Relaxed structures: Pnma TiSi(210) on Fm-3m Al(111)

2 cells of TiSi(210) on 14 of Al(111), with [001] along [1-21]; the film is strained by +1.1% and −2.3% in the plane and +0.6% along its normal. The learned potential PET-MAD placed the film on the substrate, for up to three pairs of terminations. DFT then relaxed up to 6 Å on each side of the interface, with the rest of the substrate held and the rest of the film rigid, and the same atoms of each slab alone.

The interface (84 Al, 40 Si and 40 Ti atoms), relaxed in r2SCAN+rVV10:
164
Lattice="0 4.8717 0 -19.6888 0 0 0 0 38.4" pbc="T T F"
Al -18.284 0.803 7.121
Al -15.472 0.803 7.121
Al -12.659 0.803 7.121
Al -9.846 0.803 7.121
Al -7.034 0.803 7.121
Al -4.221 0.803 7.121
Al -1.408 0.803 7.121
Al -16.878 3.239 7.121
Al -14.065 3.239 7.121
Al -11.252 3.239 7.121
Al -8.44 3.239 7.121
Al -5.627 3.239 7.121
Al -2.814 3.239 7.121
Al -0.002 3.239 7.121
Al -16.875 1.62 9.44
Al -14.062 1.62 9.44
Al -11.249 1.62 9.44
Al -8.437 1.62 9.44
Al -5.624 1.62 9.44
Al -2.811 1.62 9.44
Al 0.002 1.62 9.44
Al -18.281 4.056 9.44
Al -15.468 4.056 9.44
Al -12.655 4.056 9.44
Al -9.843 4.056 9.44
Al -7.03 4.056 9.44
Al -4.217 4.056 9.44
Al -1.405 4.056 9.44
Al -16.876 0 11.736
Al -14.063 0 11.736
Al -11.251 0 11.736
Al -8.438 0 11.736
Al -5.625 0 11.736
Al -2.813 0 11.736
Al 0 0 11.736
Al -18.282 2.436 11.736
Al -15.47 2.436 11.736
Al -12.657 2.436 11.736
Al -9.844 2.436 11.736
Al -7.032 2.436 11.736
Al -4.219 2.436 11.736
Al -1.406 2.436 11.736
Al -18.282 0.812 14.032
Al -15.47 0.812 14.032
Al -12.657 0.812 14.032
Al -9.844 0.812 14.032
Al -7.032 0.812 14.032
Al -4.219 0.812 14.032
Al -1.406 0.812 14.032
Al -16.876 3.248 14.032
Al -14.063 3.248 14.032
Al -11.251 3.248 14.032
Al -8.438 3.248 14.032
Al -5.625 3.248 14.032
Al -2.813 3.248 14.032
Al 0 3.248 14.032
Al -19.685 1.603 16.346
Al -11.232 1.613 16.272
Al -2.821 1.619 16.307
Al -8.415 1.692 16.273
Al -5.647 1.677 16.277
Al -9.861 4.123 16.337
Al -7.037 4.115 16.328
Al -4.227 4.089 16.302
Al -16.875 1.621 16.404
Al -14.09 1.58 16.434
Al -15.463 4.023 16.379
Al -1.393 4.068 16.407
Al -12.653 4.036 16.459
Al -18.296 4.052 16.492
Al -5.693 0.162 18.547
Al -9.689 2.487 18.472
Al -4.318 2.492 18.517
Al -8.373 0.188 18.588
Al -12.399 2.148 18.572
Al -1.534 2.297 18.567
Al -16.802 0.009 18.687
Al -18.433 2.293 18.722
Al -6.945 2.56 18.674
Al -3.01 4.844 18.699
Al -15.464 2.34 18.845
Al -13.926 4.757 18.812
Al -11.105 4.727 18.965
Al -0.243 4.766 19.01
Si -3.008 2.814 20.669
Si -13.07 2.971 20.744
Si -8.096 3.685 20.662
Si -17.873 3.841 20.718
Ti -5.424 3.792 20.89
Ti -10.566 2.699 20.959
Ti -0.461 2.713 20.983
Ti -15.383 3.981 21.005
Ti -7.398 1.311 21.265
Ti -17.268 1.475 21.322
Si -9.82 0.321 21.393
Ti -2.417 0.317 21.409
Ti -12.402 0.418 21.396
Si -4.812 1.322 21.358
Si -14.744 1.473 21.434
Si -19.578 0.353 21.55
Si -5.836 2.703 23.11
Si -15.703 2.794 23.182
Ti -8.183 3.847 23.234
Si -0.922 3.831 23.187
Si -10.784 3.861 23.159
Ti -13.126 2.749 23.293
Ti -3.254 2.713 23.256
Ti -18.027 3.888 23.294
Ti -5.244 0.226 23.772
Ti -15.09 0.295 23.796
Ti -10.172 1.474 23.781
Ti -0.322 1.467 23.826
Si -2.672 0.361 23.939
Si -7.595 1.334 23.895
Si -17.438 1.374 23.928
Si -12.52 0.388 23.95
Si -18.41 2.79 25.58
Si -8.565 2.784 25.555
Si -13.49 3.813 25.582
Si -3.648 3.802 25.566
Ti -15.832 2.722 25.706
Ti -5.988 2.722 25.706
Ti -10.908 3.888 25.709
Ti -1.064 3.888 25.709
Ti -17.815 0.277 26.23
Ti -7.971 0.277 26.23
Ti -12.89 1.445 26.23
Ti -3.045 1.445 26.23
Si -15.229 0.36 26.369
Si -5.385 0.36 26.369
Si -10.314 1.378 26.367
Si -0.47 1.378 26.367
Si -11.253 2.823 27.98
Si -1.408 2.823 27.98
Si -16.173 3.784 27.979
Si -6.329 3.784 27.979
Ti -18.527 2.698 28.149
Ti -8.682 2.698 28.149
Ti -13.604 3.905 28.149
Ti -3.759 3.905 28.149
Ti -10.643 0.297 28.692
Ti -0.799 0.297 28.692
Ti -15.566 1.437 28.691
Ti -5.722 1.437 28.691
Si -17.91 0.311 28.77
Si -8.065 0.311 28.77
Si -12.988 1.422 28.771
Si -3.143 1.422 28.771
Ti -11.325 2.729 30.481
Ti -1.481 2.729 30.481
Ti -16.246 3.877 30.481
Ti -6.402 3.877 30.481
Si -13.924 2.742 30.613
Si -4.08 2.742 30.613
Si -18.847 3.864 30.608
Si -9.002 3.864 30.608
Ti -13.28 0.259 30.945
Ti -3.436 0.259 30.945
Ti -18.203 1.476 30.945
Ti -8.358 1.476 30.945
Si -10.762 0.374 31.368
Si -0.917 0.374 31.368
Si -15.684 1.36 31.368
Si -5.84 1.36 31.368

The strained slab of Pnma TiSi(210) alone (40 Si and 40 Ti atoms), relaxed in r2SCAN+rVV10:
80
Lattice="0 4.8717 0 -19.6888 0 0 0 0 24" pbc="T T F"
Si -12.955 2.802 6.61
Si -3.111 2.802 6.61
Si -17.877 3.742 6.61
Si -8.033 3.742 6.61
Ti -10.433 2.657 7.003
Ti -0.589 2.657 7.003
Ti -15.355 3.887 7.003
Ti -5.511 3.887 7.003
Si -19.636 0.278 7.324
Si -9.791 0.278 7.324
Si -14.713 1.394 7.324
Si -4.869 1.394 7.324
Ti -12.382 0.27 7.482
Ti -2.538 0.27 7.482
Ti -17.304 1.403 7.482
Ti -7.46 1.402 7.482
Si -15.667 2.712 9.174
Si -5.822 2.712 9.174
Si -10.744 3.833 9.175
Si -0.9 3.833 9.175
Ti -13.083 2.699 9.282
Ti -3.239 2.699 9.282
Ti -18.006 3.846 9.283
Ti -8.161 3.846 9.283
Ti -15.053 0.231 9.8
Ti -5.208 0.23 9.8
Ti -10.131 1.442 9.799
Ti -0.286 1.442 9.799
Si -12.479 0.35 9.991
Si -2.635 0.35 9.991
Si -17.401 1.322 9.992
Si -7.557 1.322 9.992
Si -18.367 2.766 11.598
Si -8.523 2.766 11.598
Si -13.444 3.774 11.599
Si -3.599 3.774 11.599
Ti -15.78 2.694 11.736
Ti -5.935 2.694 11.736
Ti -10.856 3.859 11.738
Ti -1.011 3.859 11.738
Ti -17.763 0.248 12.259
Ti -7.918 0.248 12.259
Ti -12.837 1.416 12.259
Ti -2.993 1.416 12.259
Si -15.177 0.331 12.398
Si -5.332 0.331 12.398
Si -10.261 1.35 12.396
Si -0.417 1.35 12.396
Si -11.2 2.794 14.009
Si -1.356 2.794 14.009
Si -16.121 3.756 14.008
Si -6.276 3.756 14.008
Ti -18.474 2.669 14.179
Ti -8.63 2.669 14.179
Ti -13.551 3.876 14.179
Ti -3.707 3.876 14.179
Ti -10.591 0.268 14.721
Ti -0.746 0.268 14.721
Ti -15.514 1.408 14.721
Ti -5.669 1.408 14.721
Si -17.857 0.283 14.8
Si -8.013 0.283 14.8
Si -12.935 1.394 14.8
Si -3.091 1.394 14.8
Ti -11.272 2.7 16.511
Ti -1.428 2.7 16.511
Ti -16.194 3.848 16.51
Ti -6.349 3.848 16.51
Si -13.872 2.713 16.642
Si -4.027 2.713 16.642
Si -18.794 3.836 16.637
Si -8.95 3.836 16.637
Ti -13.228 0.231 16.975
Ti -3.384 0.231 16.975
Ti -18.15 1.447 16.974
Ti -8.306 1.447 16.974
Si -10.709 0.346 17.397
Si -0.865 0.346 17.397
Si -15.632 1.331 17.397
Si -5.787 1.331 17.397
